Relaxed point defects in Hf3Re2In (P4/mmm)

Each is one defect in a periodic cell, named by the atoms that it adds and removes. Nearby atoms may have rearranged, and its site needn't be the most stable one. Unless it was free, the lattice is the bulk crystal's, which may come from another functional.

One interstitial O atom (Hf12In4ORe8), relaxed in r2SCAN with the lattice free:
25
Lattice="6.6913 0 0 0 6.6913 0 -10.0369 -10.037 10.2383" pbc="T T T"
O 1.674 1.639 0.001
Hf 0.01 3.303 0.001
Hf 3.338 3.303 0.001
Hf 0.01 6.666 0.001
Hf 3.338 6.666 0.001
Re 5.02 4.984 1.63
Re 5.02 1.639 1.701
Re 1.674 4.984 1.701
Re 1.674 1.639 2.013
Hf -0.036 -0.071 3.172
Hf 3.384 -0.071 3.172
Hf -0.036 3.349 3.172
Hf 3.384 3.349 3.172
In 1.674 1.639 5.019
In -5.017 -1.707 5.12
In -1.671 1.639 5.12
In -1.671 -1.707 5.221
Hf -6.653 -6.688 7.069
Hf -3.381 -6.688 7.069
Hf -6.653 -3.417 7.069
Hf -3.381 -3.417 7.069
Re -1.671 -1.707 8.227
Re -8.363 -5.053 8.54
Re -5.017 -1.707 8.54
Re -5.017 -5.053 8.61
